Relaxed surfaces of RuSiLa3SbO2Br (P4/nmm)

Miller indices refer to the conventional cell with roughly a = 4.2 Å, c = 22.3 Å. A slab's termination, or an adsorbate's site, needn't be the most stable one. Unless it was free, the lattice is the bulk crystal's, which may come from another functional.

A (001) slab (2 Br, 6 La, 4 O, 2 Ru, 2 Sb and 2 Si atoms), relaxed in r2SCAN:
18
Lattice="4.2008 0 0 0 4.2008 0 0 0 35.9168" pbc="T T F"
Br 1.05 1.05 7.752
La 3.151 3.151 9.335
O 3.151 1.05 10.506
O 1.05 3.151 10.506
La 1.05 1.05 11.661
Sb 3.151 3.151 13.858
La 1.05 1.05 15.467
Si 3.151 3.151 16.881
Ru 3.151 1.05 17.958
Ru 1.05 3.151 17.958
Si 1.05 1.05 19.035
La 3.151 3.151 20.45
Sb 1.05 1.05 22.059
La 3.151 3.151 24.255
O 3.151 1.05 25.411
O 1.05 3.151 25.411
La 1.05 1.05 26.582
Br 3.151 3.151 28.165

A (101) slab (6 Br, 18 La, 12 O, 6 Ru, 6 Sb and 6 Si atoms), relaxed in r2SCAN:
54
Lattice="4.2008 0 0 0 22.7362 0 0 0 27.7604" pbc="T T F"
La 1.05 5.306 8.256
O 3.151 6.309 8.366
La 3.151 19.681 8.443
Br 1.05 9.472 8.552
Si 3.151 0.148 8.742
Ru 1.05 21.781 8.709
Sb 3.151 2.79 8.89
O 3.151 13.629 9.198
La 1.05 12.628 9.288
Sb 1.05 17.672 9.989
O 1.05 6.32 10.293
La 3.151 7.533 10.313
Si 1.05 20.472 10.669
Ru 3.151 21.553 10.754
La 1.05 1.268 10.971
Br 3.151 11.097 11.167
O 1.05 13.861 11.197
La 3.151 15.01 11.161
La 1.05 4.976 12.305
O 3.151 6.135 12.354
La 3.151 18.812 12.533
Br 1.05 8.747 12.711
Ru 1.05 21.322 12.842
Si 3.151 22.402 12.98
La 1.05 12.548 13.268
O 3.151 13.773 13.258
Sb 3.151 2.565 13.398
Sb 1.05 17.067 14.363
O 1.05 5.858 14.502
La 3.151 7.083 14.492
Si 1.05 19.966 14.781
Ru 3.151 21.046 14.918
Br 3.151 10.885 15.05
La 1.05 0.82 15.227
O 1.05 13.496 15.407
La 3.151 14.655 15.455
La 1.05 4.621 16.599
O 3.151 5.771 16.563
Br 1.05 8.535 16.593
La 3.151 18.363 16.789
Ru 1.05 20.815 17.006
Si 3.151 21.896 17.091
La 1.05 12.099 17.447
O 3.151 13.311 17.467
Sb 3.151 1.96 17.771
La 3.151 7.004 18.472
O 1.05 6.003 18.563
Sb 1.05 16.842 18.87
Si 1.05 19.484 19.018
Ru 3.151 20.587 19.051
Br 3.151 10.16 19.208
La 1.05 22.687 19.318
O 1.05 13.323 19.394
La 3.151 14.325 19.505

A (101) slab (10 Br, 30 La, 20 O, 10 Ru, 10 Sb and 10 Si atoms), relaxed in r2SCAN:
90
Lattice="4.2008 0 0 0 22.7362 0 0 0 36.0173" pbc="T T F"
La 1.05 5.456 8.19
O 3.151 6.436 8.297
La 3.151 19.802 8.393
Br 1.05 9.622 8.548
Ru 1.05 21.929 8.701
Si 3.151 0.296 8.808
Sb 3.151 2.942 9.022
La 1.05 12.778 9.424
O 3.151 13.768 9.414
Sb 1.05 17.795 9.873
O 1.05 6.453 10.211
La 3.151 7.656 10.288
Si 1.05 20.529 10.616
Ru 3.151 21.618 10.741
La 1.05 1.334 11.073
Br 3.151 11.116 11.199
O 1.05 13.868 11.418
La 3.151 15.006 11.509
La 1.05 5.035 12.159
O 3.151 6.171 12.249
La 3.151 18.806 12.437
Br 1.05 8.768 12.714
Ru 1.05 21.324 12.813
Si 3.151 22.403 12.994
La 1.05 12.422 13.388
Sb 3.151 2.576 13.486
O 3.151 13.61 13.467
Sb 1.05 16.836 14.096
O 1.05 5.855 14.334
La 3.151 7.035 14.502
Si 1.05 19.919 14.702
Ru 3.151 20.967 14.889
Br 3.151 10.594 15.119
La 1.05 0.648 15.306
O 1.05 13.267 15.562
La 3.151 14.449 15.738
La 1.05 4.346 16.194
O 3.151 5.509 16.362
La 3.151 18.158 16.54
Br 1.05 8.173 16.808
Ru 1.05 20.582 16.969
Si 3.151 21.653 17.154
La 1.05 11.751 17.425
O 3.151 12.917 17.6
Sb 3.151 1.884 17.718
Sb 1.05 16.196 18.299
O 1.05 5.162 18.417
La 3.151 6.328 18.592
Si 1.05 19.163 18.863
Ru 3.151 20.233 19.049
Br 3.151 9.906 19.209
La 1.05 22.657 19.477
O 1.05 12.57 19.655
La 3.151 13.733 19.824
La 1.05 3.63 20.28
O 3.151 4.813 20.455
La 3.151 17.431 20.712
Br 1.05 7.486 20.898
Ru 1.05 19.848 21.129
Si 3.151 20.897 21.315
La 1.05 11.045 21.515
O 3.151 12.224 21.684
Sb 3.151 1.244 21.921
Sb 1.05 15.503 22.531
O 1.05 4.469 22.551
La 3.151 5.657 22.63
Si 1.05 18.413 23.023
Ru 3.151 19.491 23.205
Br 3.151 9.312 23.303
La 1.05 22.01 23.58
O 1.05 11.908 23.768
La 3.151 13.044 23.859
La 1.05 3.073 24.509
O 3.151 4.212 24.599
Br 1.05 6.963 24.818
La 3.151 16.745 24.944
Ru 1.05 19.197 25.276
Si 3.151 20.287 25.401
La 1.05 10.423 25.729
O 3.151 11.626 25.806
Sb 3.151 0.284 26.145
O 1.05 4.312 26.603
La 3.151 5.301 26.593
Sb 1.05 15.137 26.995
Si 1.05 17.783 27.209
Ru 3.151 18.887 27.316
Br 3.151 8.457 27.469
La 1.05 21.014 27.624
O 1.05 11.643 27.72
La 3.151 12.624 27.828

A (113) slab (8 Br, 24 La, 16 O, 8 Ru, 8 Sb and 8 Si atoms), relaxed in r2SCAN:
72
Lattice="5.9408 0 0 2.9704 24.0561 0 0 0 25.879" pbc="T T F"
Si 2.97 23.497 7.787
Br 5.941 8.94 8.032
La 2.97 0.559 8.299
Sb 5.941 2.04 8.297
La 2.97 7.632 8.332
La 5.941 15.689 8.517
Sb 2.97 17.917 8.512
La 5.941 19.844 8.575
Ru 4.416 22.025 8.888
Ru 7.465 22.025 8.888
O 1.609 6.049 8.962
O 4.332 6.049 8.962
O 4.589 14.053 9.046
O 7.293 14.053 9.046
Br 2.97 10.842 9.152
La 2.97 4.304 9.742
La 5.941 12.287 9.764
Si 2.97 20.353 9.805
La 5.941 6.421 10.595
La 2.97 14.358 10.675
Si 5.941 22.389 10.666
La 2.97 23.558 11.027
Br 2.97 7.871 11.311
Sb 2.97 1.123 11.549
O 1.485 4.733 11.524
O 4.456 4.733 11.524
O 4.462 12.707 11.619
O 7.42 12.707 11.619
Sb 5.941 16.42 11.582
Ru 4.48 20.778 11.57
Ru 7.402 20.778 11.57
Br 5.941 9.687 11.89
La 2.97 17.98 11.913
La 5.941 3.11 12.483
La 2.97 11.087 12.5
Si 5.941 19.195 12.533
Si 2.97 21.215 13.346
La 2.97 5.267 13.379
La 5.941 13.244 13.396
Br 5.941 6.667 13.989
La 5.941 22.43 13.966
O 1.479 3.647 14.26
O 4.462 3.647 14.26
Sb 2.97 15.231 14.33
Ru 4.431 19.632 14.309
Ru 7.45 19.632 14.309
Sb 2.97 23.99 14.297
O 1.485 11.621 14.355
O 4.456 11.621 14.355
Br 2.97 8.483 14.568
La 5.941 16.852 14.852
La 2.97 1.996 15.204
Si 2.97 18.021 15.213
La 5.941 9.933 15.284
La 5.941 4.067 16.115
La 2.97 12.05 16.136
Si 5.941 20.057 16.074
Br 2.97 5.512 16.727
O 1.352 2.3 16.833
O 4.589 2.3 16.833
O 1.609 10.305 16.917
O 4.332 10.305 16.917
Ru 4.495 18.385 16.991
Ru 7.386 18.385 16.991
La 2.97 20.566 17.304
La 5.941 0.665 17.362
Sb 5.941 22.493 17.367
La 2.97 8.722 17.547
Sb 5.941 14.314 17.582
La 2.97 15.795 17.58
Br 5.941 7.414 17.847
Si 5.941 16.913 18.092

A (103) slab (6 Br, 18 La, 12 O, 6 Ru, 6 Sb and 6 Si atoms), relaxed in r2SCAN:
54
Lattice="4.2008 0 0 0 25.6536 0 0 0 27.2396" pbc="T T F"
La 3.151 16.426 8.101
Br 1.05 4.089 8.55
Sb 1.05 13.998 8.675
O 1.05 9.093 9.138
O 1.05 0.684 9.207
Ru 1.05 18.206 9.277
La 3.151 1.702 9.649
La 3.151 10.035 9.65
Si 3.151 19.182 9.794
La 1.05 7.042 10.283
Si 1.05 16.122 10.424
La 1.05 24.322 10.421
O 3.151 8.044 10.755
O 3.151 25.363 10.919
Ru 3.151 17.09 10.994
Sb 3.151 21.55 11.069
La 3.151 13.779 11.343
Br 3.151 4.811 11.436
Br 1.05 2.082 12.211
Sb 1.05 11.138 12.218
La 1.05 19.131 12.284
O 1.05 7.2 12.646
Ru 1.05 15.924 12.75
O 1.05 24.424 12.754
La 3.151 8.25 13.215
La 3.151 25.489 13.322
Si 3.151 16.809 13.35
La 1.05 5.182 13.918
Si 1.05 13.862 13.889
La 1.05 22.421 14.024
O 3.151 6.247 14.486
Ru 3.151 14.747 14.489
O 3.151 23.471 14.593
Br 3.151 2.935 15.029
La 3.151 11.54 14.955
Sb 3.151 19.533 15.021
Br 1.05 0.206 15.803
La 1.05 16.892 15.897
Sb 1.05 9.121 16.171
Ru 1.05 13.581 16.246
O 1.05 5.308 16.321
O 1.05 22.627 16.485
La 3.151 6.349 16.819
Si 3.151 14.549 16.816
La 3.151 23.629 16.957
Si 1.05 11.489 17.446
La 1.05 3.316 17.591
La 1.05 20.636 17.59
O 3.151 4.333 18.033
Ru 3.151 12.465 17.962
O 3.151 21.578 18.102
Sb 3.151 16.673 18.564
Br 3.151 0.928 18.69
La 1.05 14.245 19.139

A (213) slab (12 Br, 36 La, 24 O, 12 Ru, 12 Sb and 12 Si atoms), relaxed in r2SCAN with the first 48 atoms held:
108
Lattice="9.3932 0 0 -1.8786 23.0445 0 0 0 27.4866" pbc="T T F"
Ru 7.984 2.182 11.466
O 4.227 9.876 11.463
O 0.47 17.533 11.469
Sb -1.409 21.016 11.56
Br 2.348 12.702 11.719
La 6.106 4.832 11.767
Br 5.166 14.937 12.124
La 1.409 22.807 12.077
Sb -0.47 6.623 12.284
Ru 1.409 2.412 12.377
O 7.045 10.106 12.374
O 3.288 17.763 12.38
Si 6.106 1.369 12.64
La 2.348 8.983 12.657
La 7.984 16.621 12.668
Si 8.924 3.685 13.025
La 5.166 11.478 12.997
La 1.409 19.115 13.008
Ru 4.227 2.642 13.288
O 0.47 10.336 13.285
O 6.106 17.992 13.291
Sb 4.227 21.476 13.381
Br 7.984 13.162 13.541
La 2.348 5.292 13.588
La 8.924 0.222 13.898
Br 1.409 15.396 13.946
Sb 5.166 7.082 14.105
Ru 7.045 2.872 14.199
O 3.288 10.566 14.196
O -0.47 18.222 14.202
Si 2.348 1.828 14.462
La 7.984 9.443 14.479
La 4.227 17.08 14.49
Si 5.166 4.145 14.846
La 1.409 11.937 14.818
La 7.045 19.575 14.829
Ru 0.47 3.101 15.109
O 6.106 10.795 15.106
O 2.348 18.452 15.113
Sb 0.47 21.935 15.203
La 7.984 5.751 15.41
Br 4.227 13.621 15.362
La 5.166 0.681 15.72
Br 7.045 15.856 15.767
Sb 1.409 7.542 15.927
Ru 3.288 3.331 16.02
O -0.47 11.025 16.017
O 5.166 18.682 16.023
Ru 6.038 1.367 7.913
La 4.366 3.512 8.12
O 2.154 9.444 8.141
O 7.534 17.402 8.118
Sb 7.143 5.345 8.487
Br 3.363 14.137 8.484
Ru 8.987 1.532 8.86
Si 4.187 0.417 9.003
La 0.645 8.193 9.148
La 6.139 16.054 9.061
Si 7.091 2.824 9.384
La 3.165 10.79 9.424
La -0.636 18.501 9.514
Sb 2.468 20.798 9.527
Ru 2.335 1.712 9.66
Br 6.13 11.967 9.745
La 0.51 4.098 9.836
O 4.258 17.144 9.845
O 8.134 9.288 9.862
La 5.266 22.619 9.888
Br -0.487 14.629 10.119
Sb 3.278 6.018 10.237
Ru 5.176 1.977 10.569
O 1.4 9.797 10.661
O 7.026 17.485 10.728
Si 0.484 0.871 10.866
La 6.272 8.529 10.895
La 2.525 16.152 10.868
Si 3.286 3.224 11.2
La -0.517 11.051 11.214
La 5.103 18.82 11.294
La 4.278 9.784 16.197
Si 7.937 2.266 16.252
La 0.517 17.509 16.272
La 6.878 12.419 16.609
La 3.149 20.012 16.558
Si 1.39 4.557 16.747
O 2.368 11.107 16.766
O -1.404 18.758 16.833
Ru 6.053 3.59 16.978
La 4.216 6.026 17.213
Sb 6.084 22.492 17.304
Br 0.479 13.943 17.373
La 1.353 1.407 17.546
O 5.139 11.449 17.647
O 1.261 19.283 17.62
Br 3.259 16.592 17.75
Ru 8.818 3.783 17.755
Si 4.234 2.582 17.969
La 0.651 10.073 17.976
Sb 6.835 7.812 18.067
La 6.228 17.745 18.067
Si 7.13 5.224 18.365
La 3.256 12.538 18.43
La -0.651 20.334 18.357
Br 6.043 14.454 19.009
La 7.034 1.958 19.229
Sb 4.048 0.43 19.281
O 1.87 11.18 19.372
O 7.256 19.066 19.365
